Relaxed point defects in La3Sc5O12 (Ia-3d)

Each is one defect in a periodic cell, named by the atoms that it adds and removes. Nearby atoms may have rearranged, and its site needn't be the most stable one. Unless it was free, the lattice is the bulk crystal's, which may come from another functional.

One O vacancy (La12O47Sc20, charge +2), loosely relaxed in r2SCAN:
79
Lattice="6.5796 6.5796 -6.5796 6.5796 6.5796 6.5796 6.5796 -6.5796 -6.5796" pbc="T T T"
O 12.811 0.717 -11.243
Sc 11.493 -0.006 -9.978
Sc 9.849 -3.274 -9.849
Sc 9.872 3.279 -9.843
O 14.458 2.537 -9.513
O 10.26 1.298 -9.154
Sc 13.172 3.257 -8.199
O 9.139 3.615 -7.871
O 8.594 -0.33 -7.241
O 13.885 4.647 -6.966
O 7.321 -4.588 -6.931
O 12.562 1.96 -6.784
Sc 6.583 -0.013 -6.563
Sc 9.874 4.947 -6.607
La 16.436 4.927 -6.566
Sc 9.917 -1.621 -6.531
La 9.875 1.663 -6.532
O 7.296 1.965 -6.2
O 8.554 6.229 -5.878
O 11.296 -0.336 -5.802
O 15.144 6.935 -5.849
O 10.59 3.68 -5.259
O 9.168 -2.916 -5.243
O 15.582 2.772 -5.178
La 6.573 -3.285 -4.93
Sc 6.574 3.298 -4.937
La 13.103 3.551 -4.941
O 6.901 -0.74 -4.585
O 12.803 5.92 -4.604
O 16.778 5.234 -4.07
O 9.513 1.286 -4.011
O 10.211 7.882 -4.002
O 5.245 2.586 -3.639
O 7.925 3.98 -3.649
O 14.473 9.152 -3.638
La 8.244 6.547 -3.392
La 4.938 -0.013 -3.276
Sc 8.192 -0.001 -3.292
Sc 9.877 3.264 -3.296
Sc 11.518 6.604 -3.258
La 14.81 6.612 -3.254
Sc 9.846 9.838 -3.272
La 11.408 -0.094 -3.208
O 11.981 2.413 -3.06
O 5.263 -2.59 -2.894
O 14.453 4.067 -2.922
O 9.5 -1.304 -2.556
O 10.26 5.236 -2.58
O 2.908 1.304 -2.536
O 6.212 5.829 -2.087
O 6.924 0.767 -1.986
O 12.823 7.32 -1.953
La 6.578 3.245 -1.657
Sc 13.157 3.262 -1.661
La 13.165 9.836 -1.639
O 9.182 2.923 -1.32
O 3.998 3.667 -1.302
O 10.555 9.521 -1.279
O 4.613 -0.326 -0.719
O 11.165 0.325 -0.732
O 8.535 6.902 -0.695
O 12.433 4.587 -0.373
Sc 6.539 6.51 -0.268
Sc 13.172 0.018 -0.037
Sc 6.589 0.056 -0.014
Sc 9.877 1.643 0.022
La 3.296 1.664 0.018
La 9.901 4.92 -0.028
Sc 9.848 8.206 0.014
O 5.878 2.017 0.349
O 12.475 11.191 0.314
O 7.285 4.685 0.397
O 11.167 6.912 0.725
O 10.583 2.958 1.33
Sc 6.578 3.322 1.662
O 9.479 5.309 2.639
O 5.25 3.999 2.971
Sc 8.261 6.657 3.241
O 6.946 5.969 4.48

One O vacancy (La12O47Sc20, charge +1, atomic moments summing to 0.4 μB), loosely relaxed in r2SCAN:
79
Lattice="6.5796 6.5796 -6.5796 6.5796 6.5796 6.5796 6.5796 -6.5796 -6.5796" pbc="T T T"
O 12.81 0.721 -11.201
Sc 11.508 0 -9.91
Sc 9.873 3.284 -9.858
O 14.468 2.558 -9.516
O 10.243 1.308 -9.141
Sc 13.163 3.266 -8.211
O 9.144 3.63 -7.882
O 8.585 -0.336 -7.265
O 13.871 4.634 -6.962
O 7.309 -4.6 -6.928
O 12.523 1.967 -6.827
Sc 9.905 -1.628 -6.553
Sc 6.584 -0.005 -6.573
La 9.878 1.66 -6.552
Sc 9.871 4.941 -6.592
La 16.445 4.941 -6.57
O 7.299 1.972 -6.215
O 8.555 6.227 -5.864
O 15.131 6.937 -5.856
O 11.253 -0.34 -5.817
O 9.16 -2.924 -5.259
O 15.678 2.925 -5.257
O 10.594 3.663 -5.265
La 6.574 -3.287 -4.933
Sc 6.577 3.29 -4.932
La 13.134 3.458 -4.937
O 6.911 -0.729 -4.592
O 12.802 5.878 -4.609
O 9.515 1.294 -4.015
O 16.79 5.266 -4.031
O 10.213 7.884 -4.007
O 5.249 2.572 -3.644
O 7.907 3.994 -3.64
O 14.473 9.15 -3.641
La 4.927 0 -3.29
Sc 8.205 -0.001 -3.291
Sc 9.879 3.275 -3.292
Sc 16.434 3.303 -3.289
La 8.232 6.561 -3.338
Sc 11.518 6.591 -3.277
La 14.809 6.601 -3.275
Sc 9.863 9.854 -3.285
La 11.468 -0.048 -3.241
O 11.903 2.494 -2.999
O 5.265 -2.584 -2.914
O 14.458 4.046 -2.93
O 9.523 -1.3 -2.571
O 2.894 1.316 -2.58
O 10.244 5.251 -2.577
O 6.924 0.751 -1.985
O 6.217 5.857 -2.003
O 12.82 7.307 -1.97
La 6.579 3.262 -1.651
Sc 13.158 3.27 -1.653
La 13.159 9.855 -1.643
O 9.174 2.927 -1.32
O 4.001 3.655 -1.309
O 10.57 9.516 -1.298
O 4.595 -0.331 -0.73
O 11.177 0.347 -0.729
O 8.554 6.915 -0.728
O 12.44 4.593 -0.364
Sc 6.581 6.527 -0.131
Sc 6.576 0.031 -0.014
Sc 13.16 0.002 -0.005
Sc 9.872 1.642 0.012
La 3.285 1.656 0.001
La 9.891 4.928 -0.015
Sc 9.853 8.22 0.011
O 7.304 4.612 0.337
O 12.446 11.181 0.346
O 5.864 1.996 0.355
O 11.175 6.927 0.719
O 10.59 2.945 1.32
Sc 6.582 3.308 1.65
O 9.498 5.279 2.595
O 5.26 4.003 2.951
Sc 8.224 6.575 3.29
O 6.928 5.879 4.576

One La vacancy (La11O48Sc20, charge -3), loosely relaxed in r2SCAN:
79
Lattice="6.5796 6.5796 -6.5796 6.5796 6.5796 6.5796 6.5796 -6.5796 -6.5796" pbc="T T T"
O 12.599 0.856 -11.359
Sc 9.869 -3.284 -9.861
Sc 11.639 0.001 -9.874
O 14.463 2.838 -9.521
O 10.261 1.293 -9.193
Sc 13.136 3.33 -8.215
O 9.153 3.597 -7.903
O 8.576 -0.344 -7.325
O 7.299 -4.573 -6.989
O 12.433 1.97 -6.939
O 13.875 4.605 -6.892
Sc 6.597 -6.557 -6.566
Sc 9.911 -1.637 -6.626
La 9.885 1.641 -6.563
Sc 9.896 4.916 -6.626
La 16.458 4.949 -6.604
O 7.298 1.972 -6.277
O 8.567 6.219 -6.132
O 11.166 -0.342 -5.821
O 15.154 6.927 -5.844
O 9.153 -2.884 -5.305
O 15.736 2.981 -5.267
O 10.604 3.644 -5.265
Sc 6.558 3.247 -4.954
La 6.601 -3.352 -4.924
La 13.149 3.269 -4.926
O 6.937 -0.675 -4.605
O 13.49 0.752 -4.58
O 12.765 5.898 -4.589
O 10.432 8.064 -4.154
O 9.541 1.284 -4.047
O 16.844 5.283 -3.973
O 5.233 2.554 -3.661
O 7.884 3.742 -3.649
O 14.456 9.126 -3.642
La 4.935 -0.003 -3.291
Sc 8.24 -0.002 -3.292
La 11.52 -0.001 -3.291
Sc 9.857 3.305 -3.27
Sc 11.391 6.579 -3.294
La 14.803 6.578 -3.299
O 5.233 -2.556 -2.928
O 11.863 2.526 -2.948
O 14.455 4.03 -2.944
O 2.934 1.31 -2.62
O 9.543 -1.288 -2.542
O 10.431 5.094 -2.435
O 6.937 0.672 -1.983
O 12.767 7.258 -1.998
O 6.016 5.721 -1.807
Sc 13.119 3.329 -1.653
La 6.606 3.352 -1.663
La 13.152 9.888 -1.666
O 9.152 2.881 -1.288
O 3.97 3.574 -1.312
O 10.6 9.514 -1.323
O 11.168 0.343 -0.766
O 4.64 -0.372 -0.739
O 8.568 6.932 -0.456
O 12.479 4.599 -0.289
La 9.847 4.947 -0.064
Sc 6.581 0.01 0.003
Sc 9.91 1.637 0.037
Sc 6.596 6.555 -0.02
Sc 13.159 6.567 -0.011
Sc 9.894 8.238 0.036
La 3.269 1.62 0.055
O 5.898 1.979 0.28
O 12.429 11.184 0.35
O 7.299 4.57 0.403
O 11.218 6.947 0.732
O 10.551 3.003 1.305
Sc 6.541 3.246 1.646
O 9.513 5.269 2.612
O 5.282 4.051 2.938
Sc 3.277 3.272 3.261
Sc 9.87 3.282 3.273
Sc 8.209 6.578 3.287
O 6.91 5.824 4.573

One La vacancy (La11O48Sc20, charge -2, atomic moments summing to 0.8 μB), loosely relaxed in r2SCAN:
79
Lattice="6.5796 6.5796 -6.5796 6.5796 6.5796 6.5796 6.5796 -6.5796 -6.5796" pbc="T T T"
O 12.613 0.857 -11.35
Sc 9.876 -3.279 -9.872
Sc 11.633 0 -9.873
Sc 9.876 3.278 -9.875
O 14.472 2.817 -9.53
O 10.265 1.29 -9.184
Sc 13.138 3.315 -8.218
O 9.16 3.603 -7.897
O 8.57 -0.343 -7.323
O 7.299 -4.574 -6.987
O 12.43 1.968 -6.937
O 13.87 4.601 -6.902
Sc 6.589 -6.561 -6.579
Sc 9.903 -1.636 -6.621
La 9.882 1.642 -6.567
Sc 9.895 4.917 -6.613
La 16.457 4.946 -6.599
Sc 13.157 6.581 -6.576
O 7.291 1.977 -6.268
O 8.559 6.231 -6.123
O 11.169 -0.347 -5.823
O 15.148 6.925 -5.847
O 9.154 -2.895 -5.305
O 15.742 2.975 -5.272
O 10.602 3.644 -5.259
Sc 6.559 3.263 -4.951
La 6.605 -3.329 -4.93
La 13.155 3.276 -4.936
O 6.938 -0.683 -4.609
O 13.488 0.752 -4.579
O 12.767 5.89 -4.586
O 10.418 8.049 -4.154
O 9.54 1.285 -4.039
O 16.847 5.287 -3.982
O 5.242 2.554 -3.659
O 7.892 3.763 -3.639
O 14.464 9.126 -3.637
Sc 9.849 -3.284 -3.311
La 4.936 -0.003 -3.291
Sc 8.236 -0.002 -3.292
La 11.52 0 -3.293
Sc 9.85 3.282 -3.278
Sc 11.418 6.578 -3.293
La 14.811 6.578 -3.299
O 14.462 4.029 -2.951
O 5.242 -2.557 -2.931
O 11.858 2.542 -2.947
O 2.934 1.313 -2.614
O 9.542 -1.289 -2.548
O 10.418 5.109 -2.436
O 6.937 0.681 -1.978
O 12.769 7.269 -2
O 6.031 5.718 -1.816
La 6.606 3.327 -1.656
Sc 13.133 3.327 -1.656
La 13.155 9.884 -1.658
O 9.152 2.892 -1.286
O 3.98 3.59 -1.319
O 10.598 9.513 -1.329
O 11.17 0.347 -0.764
O 4.631 -0.368 -0.739
O 8.561 6.922 -0.464
O 12.462 4.605 -0.311
La 3.258 1.631 0.007
Sc 9.902 1.636 0.032
La 9.838 4.939 -0.017
Sc 6.59 6.559 -0.008
Sc 13.157 6.575 -0.011
Sc 9.894 8.237 0.025
O 5.88 1.972 0.303
O 12.427 11.187 0.347
O 7.299 4.571 0.401
O 11.211 6.943 0.733
O 10.562 2.986 1.312
Sc 6.555 3.248 1.649
O 9.513 5.265 2.605
O 5.277 4.035 2.936
Sc 8.213 6.579 3.285
O 6.909 5.827 4.571

One Sc vacancy (La12O48Sc19, charge -3), loosely relaxed in r2SCAN:
79
Lattice="6.5796 6.5796 -6.5796 6.5796 6.5796 6.5796 6.5796 -6.5796 -6.5796" pbc="T T T"
O 12.802 0.718 -11.194
Sc 9.866 -3.279 -9.863
Sc 11.516 0 -9.87
O 14.462 2.599 -9.501
O 10.224 1.321 -9.151
Sc 13.141 3.266 -8.227
O 9.148 3.626 -7.89
O 8.568 -0.366 -7.273
O 13.926 4.602 -7.034
O 7.3 -4.6 -6.918
O 12.415 1.981 -6.911
Sc 9.889 -1.641 -6.604
Sc 13.164 0.007 -6.592
La 9.857 1.641 -6.577
Sc 9.879 4.918 -6.581
La 16.434 4.947 -6.585
Sc 6.583 6.572 -6.569
Sc 13.163 6.544 -6.55
O 7.344 1.978 -6.127
O 11.192 -0.352 -5.864
O 8.548 6.181 -5.886
O 15.147 6.948 -5.889
O 9.105 -2.834 -5.269
O 15.732 2.952 -5.271
O 10.569 3.624 -5.263
La 6.595 -3.29 -4.924
Sc 6.562 3.314 -4.932
La 13.129 3.381 -4.925
O 12.964 5.693 -4.727
O 6.911 -0.731 -4.575
O 13.512 0.687 -4.606
O 10.067 8.013 -4.174
O 9.538 1.28 -4.021
O 16.804 5.257 -4.009
O 7.882 3.982 -3.655
O 14.482 9.173 -3.686
O 5.258 2.573 -3.644
La 4.931 -0.004 -3.289
Sc 8.223 -0.002 -3.29
La 11.522 0 -3.29
Sc 9.866 3.317 -3.256
La 8.462 6.586 -3.297
La 14.561 6.583 -3.293
Sc 16.446 9.857 -3.297
O 5.257 -2.575 -2.936
O 11.846 2.558 -2.918
O 14.48 3.987 -2.897
O 9.539 -1.284 -2.562
O 2.941 1.315 -2.601
O 10.061 5.143 -2.405
O 6.91 0.73 -2.008
O 6.225 5.859 -1.967
O 12.963 7.463 -1.855
La 13.13 9.776 -1.666
La 6.593 3.286 -1.648
Sc 13.151 3.289 -1.631
O 9.103 2.836 -1.313
O 4.032 3.618 -1.307
O 10.569 9.535 -1.316
O 4.604 -0.373 -0.731
O 11.193 0.355 -0.718
O 8.55 6.971 -0.699
O 12.462 4.604 -0.335
La 9.9 4.945 -0.09
Sc 9.888 1.643 0.023
Sc 13.162 6.614 -0.032
Sc 9.878 8.238 -0.002
La 3.319 1.627 0.097
O 5.88 1.974 0.334
O 7.301 4.6 0.339
O 12.415 11.175 0.328
O 11.184 6.952 0.731
O 10.616 2.958 1.308
Sc 6.571 3.289 1.631
O 9.52 5.264 2.602
O 5.265 4.022 2.915
Sc 3.287 3.258 3.253
Sc 8.226 6.579 3.29
O 6.932 5.891 4.605

One Sc vacancy (La12O48Sc19, charge -2, atomic moments summing to 0.8 μB), loosely relaxed in r2SCAN:
79
Lattice="6.5796 6.5796 -6.5796 6.5796 6.5796 6.5796 6.5796 -6.5796 -6.5796" pbc="T T T"
O 12.816 0.722 -11.184
Sc 11.517 0 -9.87
O 14.476 2.594 -9.499
O 10.214 1.312 -9.148
Sc 13.151 3.275 -8.225
O 9.149 3.632 -7.887
O 8.556 -0.366 -7.277
O 13.913 4.608 -7.001
O 7.303 -4.596 -6.922
O 12.426 1.976 -6.922
Sc 9.879 -1.643 -6.595
La 9.864 1.636 -6.582
Sc 9.882 4.922 -6.576
La 16.438 4.951 -6.577
Sc 6.586 6.577 -6.568
Sc 13.156 6.568 -6.577
O 7.335 1.972 -6.16
O 11.191 -0.358 -5.869
O 8.556 6.197 -5.883
O 15.133 6.948 -5.885
O 9.115 -2.865 -5.262
O 15.73 2.947 -5.274
O 10.585 3.622 -5.265
La 6.59 -3.295 -4.921
Sc 6.571 3.305 -4.937
La 13.135 3.326 -4.925
O 12.938 5.716 -4.717
O 6.917 -0.733 -4.578
O 13.51 0.693 -4.605
O 10.08 8.008 -4.155
O 9.533 1.284 -4.022
O 16.795 5.266 -4.012
O 7.893 3.982 -3.66
O 14.476 9.171 -3.673
O 5.259 2.578 -3.65
La 4.934 -0.002 -3.289
Sc 8.223 -0.001 -3.29
La 11.519 0 -3.289
Sc 9.871 3.294 -3.275
Sc 16.445 3.302 -3.288
La 8.43 6.577 -3.292
La 14.595 6.58 -3.293
Sc 16.446 9.857 -3.293
O 5.26 -2.579 -2.932
O 11.847 2.555 -2.923
O 14.473 3.987 -2.91
O 9.534 -1.286 -2.559
O 2.942 1.315 -2.597
O 10.079 5.15 -2.425
O 6.916 0.734 -2.004
O 6.236 5.857 -1.976
O 12.942 7.441 -1.866
La 6.588 3.294 -1.657
La 13.137 9.827 -1.662
Sc 13.149 3.293 -1.633
O 9.112 2.863 -1.319
O 4.024 3.631 -1.312
O 10.583 9.538 -1.313
O 4.602 -0.366 -0.736
O 11.192 0.359 -0.711
O 8.557 6.959 -0.699
O 12.448 4.601 -0.331
La 3.313 1.632 0.046
Sc 9.878 1.644 0.016
La 9.894 4.941 -0.049
Sc 6.585 6.581 -0.013
Sc 13.156 6.592 -0.007
Sc 9.881 8.234 -0.005
O 5.866 1.979 0.33
O 7.302 4.596 0.343
O 12.424 11.181 0.338
O 11.182 6.944 0.735
O 10.606 2.948 1.312
Sc 6.57 3.285 1.634
O 9.522 5.265 2.594
O 5.266 4.025 2.921
Sc 3.292 3.285 3.275
Sc 8.226 6.579 3.29
O 6.93 5.885 4.604

One interstitial O atom (La12O49Sc20, charge -2), loosely relaxed in r2SCAN:
81
Lattice="6.5796 6.5796 -6.5796 6.5796 6.5796 6.5796 6.5796 -6.5796 -6.5796" pbc="T T T"
O 12.915 0.397 -11.261
Sc 9.882 -3.229 -9.879
Sc 11.52 0.181 -9.81
Sc 10.092 3.19 -9.794
O 11.94 2.155 -9.7
O 14.563 2.64 -9.49
O 9.887 1.127 -8.917
Sc 13.04 3.215 -8.316
O 9.219 3.625 -7.887
O 8.478 -0.467 -7.204
O 7.285 -4.606 -6.901
O 13.842 4.574 -6.947
O 12.411 1.981 -6.847
Sc 9.884 -1.66 -6.563
Sc 13.144 0.021 -6.577
Sc 9.97 4.925 -6.612
La 16.464 4.929 -6.59
Sc 6.622 6.523 -6.619
La 9.813 1.609 -6.546
O 7.3 1.974 -6.218
O 8.617 6.182 -5.952
O 15.148 6.911 -5.899
O 11.179 -0.361 -5.82
O 9.186 -2.954 -5.259
O 15.752 2.957 -5.277
O 10.591 3.634 -5.242
Sc 6.594 3.34 -4.961
La 13.161 3.298 -4.969
La 6.55 -3.36 -4.871
O 6.949 -0.71 -4.623
O 13.535 0.713 -4.602
O 12.761 5.843 -4.64
O 9.508 1.299 -3.961
O 16.815 5.32 -4.015
O 10.216 7.872 -4.024
O 5.277 2.658 -3.666
O 14.537 9.155 -3.666
O 7.907 4.024 -3.642
Sc 8.217 -0.036 -3.276
La 11.539 -0.009 -3.29
La 4.925 0.081 -3.318
Sc 9.88 3.289 -3.278
La 14.792 6.531 -3.305
La 8.201 6.569 -3.294
Sc 11.51 6.574 -3.302
Sc 9.899 9.864 -3.291
O 11.853 2.565 -2.918
O 14.469 4.012 -2.929
O 5.267 -2.087 -2.762
O 9.565 -1.307 -2.565
O 2.91 1.353 -2.583
O 10.22 5.267 -2.58
O 6.957 0.771 -1.989
O 6.198 5.884 -1.955
O 12.803 7.29 -1.984
La 13.228 9.831 -1.692
La 6.573 3.312 -1.648
Sc 13.161 3.289 -1.623
O 9.14 2.951 -1.309
O 4.02 3.64 -1.316
O 10.622 9.498 -1.327
O 4.608 -0.242 -0.677
O 11.2 0.352 -0.74
O 8.541 6.943 -0.734
O 12.389 4.584 -0.343
Sc 6.589 -0.02 -0.035
La 3.291 1.64 -0.002
Sc 9.871 1.637 -0.028
La 9.856 4.932 0.045
Sc 13.142 6.544 0.011
Sc 9.856 8.237 -0.027
O 12.442 11.13 0.248
O 5.907 1.999 0.348
O 7.308 4.622 0.331
O 11.162 6.952 0.705
O 10.58 2.932 1.274
Sc 6.649 3.293 1.641
O 9.526 5.25 2.522
O 5.316 3.992 2.925
Sc 8.26 6.557 3.265
O 6.955 5.825 4.549

One interstitial O atom (La12O49Sc20, charge -1, atomic moments summing to 0.9 μB), loosely relaxed in r2SCAN:
81
Lattice="6.5796 6.5796 -6.5796 6.5796 6.5796 6.5796 6.5796 -6.5796 -6.5796" pbc="T T T"
O 12.882 0.559 -11.238
Sc 9.886 -3.241 -9.872
Sc 11.502 0.182 -9.821
Sc 9.943 3.206 -9.841
O 11.91 2.361 -9.702
O 14.587 2.574 -9.489
O 9.917 1.14 -8.97
Sc 13.165 3.188 -8.244
O 9.192 3.627 -7.897
O 8.492 -0.448 -7.212
O 7.309 -4.603 -6.921
O 12.445 1.968 -6.85
O 13.869 4.574 -6.941
Sc 9.888 -1.661 -6.567
Sc 13.152 0.005 -6.569
La 9.824 1.612 -6.556
Sc 9.932 4.919 -6.605
La 16.475 4.939 -6.589
Sc 6.608 6.548 -6.603
O 7.302 1.974 -6.225
O 8.597 6.193 -5.914
O 15.14 6.903 -5.882
O 11.179 -0.358 -5.828
O 9.181 -2.957 -5.26
O 15.759 2.967 -5.273
O 10.584 3.625 -5.255
Sc 6.587 3.318 -4.953
La 6.599 -3.325 -4.917
La 13.155 3.287 -4.946
O 6.936 -0.71 -4.614
O 13.538 0.701 -4.593
O 12.762 5.827 -4.639
O 9.509 1.298 -3.978
O 16.854 5.322 -3.985
O 10.236 7.873 -4.035
O 5.275 2.606 -3.66
O 14.509 9.156 -3.666
O 7.893 4.019 -3.644
Sc 8.222 -0.032 -3.28
La 11.539 -0.005 -3.287
La 4.927 0.099 -3.327
Sc 9.871 3.286 -3.285
La 14.779 6.516 -3.297
La 8.213 6.568 -3.299
Sc 11.511 6.566 -3.301
Sc 9.914 9.856 -3.292
O 11.85 2.568 -2.926
O 14.477 4.012 -2.933
O 5.329 -2.2 -2.78
O 9.554 -1.317 -2.566
O 2.927 1.343 -2.595
O 10.217 5.262 -2.574
O 6.943 0.748 -1.992
O 6.194 5.918 -1.974
O 12.803 7.283 -1.982
La 13.201 9.843 -1.682
La 6.579 3.304 -1.647
Sc 13.162 3.287 -1.632
O 9.125 2.941 -1.325
O 4.026 3.632 -1.313
O 10.629 9.503 -1.316
O 4.606 -0.299 -0.722
O 11.199 0.357 -0.735
O 8.547 6.94 -0.723
O 12.401 4.585 -0.35
Sc 6.584 -0.026 -0.028
La 3.307 1.63 -0.005
Sc 9.852 1.633 -0.035
La 9.86 4.924 0.02
Sc 13.144 6.552 0.006
Sc 9.862 8.234 -0.014
O 5.893 1.978 0.341
O 7.303 4.608 0.329
O 12.446 11.153 0.289
O 11.163 6.945 0.724
O 10.535 2.939 1.261
Sc 6.62 3.284 1.631
O 9.546 5.239 2.566
O 5.309 4.001 2.924
Sc 8.256 6.552 3.282
O 6.952 5.836 4.577

One interstitial La atom (La13O48Sc20, charge +3), loosely relaxed in r2SCAN:
81
Lattice="6.5796 6.5796 -6.5796 6.5796 6.5796 6.5796 6.5796 -6.5796 -6.5796" pbc="T T T"
O 12.575 0.01 -11.077
O 14.369 2.374 -9.764
Sc 11.441 -1.251 -9.687
La 11.977 1.685 -9.566
O 10.339 0.372 -8.835
Sc 13.693 3.757 -8.326
O 9.386 3.514 -7.985
O 12.754 2.158 -7.274
O 8.41 -0.443 -7.078
O 7.19 -4.557 -6.773
Sc 9.99 -1.528 -6.702
O 13.957 4.788 -6.708
Sc 9.932 4.902 -6.633
La 16.424 4.958 -6.566
Sc 19.681 6.534 -6.573
La 9.729 1.608 -6.47
O 7.327 2.059 -6.285
O 11.25 -0.215 -5.89
O 8.545 6.169 -5.941
O 15.105 7.109 -5.818
O 9.315 -2.877 -5.374
O 15.578 2.786 -5.303
O 10.586 3.602 -5.282
La 6.942 -2.769 -5.054
La 13.091 3.325 -5.006
Sc 6.656 3.391 -4.991
O 6.914 -0.431 -4.595
O 13.465 0.798 -4.618
O 12.778 5.922 -4.576
O 16.433 5.108 -4.254
O 10.221 7.86 -4.085
O 9.549 1.285 -3.975
O 5.244 3.045 -3.677
O 14.434 9.283 -3.667
O 7.977 3.961 -3.624
La 11.552 0.044 -3.372
Sc 16.205 3.183 -3.403
La 8.268 6.427 -3.385
Sc 9.862 9.771 -3.361
La 4.952 0.079 -3.258
Sc 9.932 3.269 -3.267
La 14.804 6.532 -3.306
Sc 11.508 6.602 -3.267
Sc 8.198 0.085 -3.213
O 5.527 -2.377 -2.927
O 11.842 2.507 -2.942
O 14.354 3.955 -2.916
O 8.83 -1.689 -2.569
O 10.273 5.223 -2.573
O 2.952 1.338 -2.498
O 12.796 7.394 -1.994
O 6.889 0.82 -1.948
O 6.39 5.889 -1.926
La 13.046 9.887 -1.676
La 6.768 3.242 -1.59
Sc 13.058 3.266 -1.61
O 4.062 3.962 -1.621
O 10.528 9.54 -1.391
O 9.247 2.942 -1.234
O 11.112 0.303 -0.794
O 8.665 6.871 -0.771
O 4.611 -0.313 -0.702
O 12.36 4.679 -0.359
La 9.904 4.998 -0.06
La 3.238 1.631 -0.007
Sc 6.681 6.661 -0.043
Sc 13.088 6.728 -0.04
Sc 9.869 8.235 -0.049
Sc 6.555 0.12 0.098
Sc 9.968 1.66 0.112
O 12.407 11.129 0.219
O 5.761 2.093 0.335
O 7.325 4.643 0.39
O 11.174 7.02 0.773
O 10.699 2.769 1.645
Sc 6.477 3.39 1.639
O 9.509 5.436 2.506
O 5.152 4.11 2.947
Sc 9.615 3.615 3.173
Sc 8.186 6.707 3.271
O 6.956 5.895 4.561

One interstitial La atom (La13O48Sc20, charge +4, atomic moments summing to 0.9 μB), loosely relaxed in r2SCAN:
81
Lattice="6.5796 6.5796 -6.5796 6.5796 6.5796 6.5796 6.5796 -6.5796 -6.5796" pbc="T T T"
O 12.561 0.019 -11.058
Sc 11.511 -1.357 -9.758
O 14.289 2.336 -9.754
La 11.907 1.599 -9.455
O 10.207 0.29 -8.583
Sc 13.671 3.742 -8.324
O 9.413 3.5 -7.974
O 8.486 -0.416 -7.219
O 12.717 2.159 -7.246
O 7.192 -4.567 -6.799
Sc 10.079 -1.529 -6.715
O 13.944 4.784 -6.71
Sc 9.933 4.921 -6.64
La 16.417 4.955 -6.575
La 9.754 1.651 -6.383
O 7.342 2.03 -6.283
O 8.542 6.173 -5.939
O 15.093 7.109 -5.857
O 11.267 -0.209 -5.831
O 9.291 -2.839 -5.401
O 15.599 2.827 -5.316
O 10.578 3.64 -5.259
La 6.893 -2.848 -5.043
La 13.086 3.332 -5.005
Sc 6.705 3.393 -5.008
O 6.969 -0.479 -4.667
O 13.488 0.816 -4.602
O 12.758 5.944 -4.596
O 16.442 5.169 -4.234
O 10.191 7.883 -4.099
O 9.547 1.301 -3.941
O 5.254 3.154 -3.704
O 14.44 9.275 -3.672
O 7.977 3.98 -3.6
Sc 16.186 3.2 -3.403
La 8.258 6.447 -3.387
La 14.764 6.571 -3.403
La 4.955 0.039 -3.27
La 11.57 0.057 -3.344
Sc 11.485 6.625 -3.28
Sc 8.205 0.056 -3.237
Sc 9.938 3.293 -3.239
O 5.504 -2.413 -2.929
O 11.844 2.521 -2.942
O 14.354 3.975 -2.937
O 8.81 -1.712 -2.559
O 10.274 5.247 -2.554
O 2.983 1.342 -2.537
O 6.881 0.815 -1.994
O 12.792 7.387 -2.006
O 6.32 5.956 -1.912
La 13.047 9.877 -1.681
La 6.791 3.221 -1.577
Sc 13.071 3.276 -1.622
O 4.094 3.907 -1.599
O 10.526 9.54 -1.405
O 9.263 2.955 -1.214
O 11.117 0.294 -0.793
O 8.657 6.88 -0.759
O 4.607 -0.304 -0.737
O 12.387 4.689 -0.36
La 9.89 5.007 -0.073
Sc 13.06 6.726 -0.053
Sc 9.869 8.249 -0.055
La 3.241 1.651 -0.033
Sc 6.686 6.662 -0.012
Sc 13.108 13.108 0.004
Sc 6.542 0.114 0.065
Sc 9.982 1.654 0.118
O 12.424 11.123 0.222
O 5.771 2.089 0.335
O 7.32 4.643 0.375
O 11.199 7.039 0.76
Sc 6.481 3.391 1.638
O 10.708 2.692 1.705
O 9.519 5.428 2.485
O 5.147 4.104 2.942
Sc 3.283 3.214 3.202
Sc 9.623 3.615 3.181
Sc 8.202 6.699 3.275
O 6.97 5.883 4.565
